Relaxed crystal structures

BaBiAuO2 (Cmcm), relaxed in r2SCAN:
{"group": "Cmcm", "cell": {"a": 5.978, "b": 13.289, "c": 5.733}, "sites": [["Ba", "4c", 0, 0.3885, 0.25], ["Bi", "4c", 0, 0.076, 0.25], ["Au", "4c", 0, 0.7491, 0.25], ["O", "8e", 0.2232, 0, 0]]}

BaAu2Sc2O5 (P4/mmm), relaxed in r2SCAN:
{"group": "P4/mmm", "cell": {"a": 4.232, "c": 8.246}, "sites": [["Ba", "1a", 0, 0, 0], ["Sc", "2h", 0.5, 0.5, 0.2365], ["Au", "2e", 0, 0.5, 0.5], ["O", "1c", 0.5, 0.5, 0], ["O", "4i", 0, 0.5, 0.2504]]}

BaZnO2 (Pnma), no spin, relaxed in r2SCAN:
{"group": "Pnma", "cell": {"a": 6.11, "b": 3.468, "c": 11.97}, "sites": [["Ba", "4c", 0.104, 0.75, 0.151], ["Zn", "4c", 0.0703, 0.25, 0.4115], ["O", "4c", 0.9003, 0.25, 0.2778], ["O", "4c", 0.1985, 0.75, 0.4666]]}
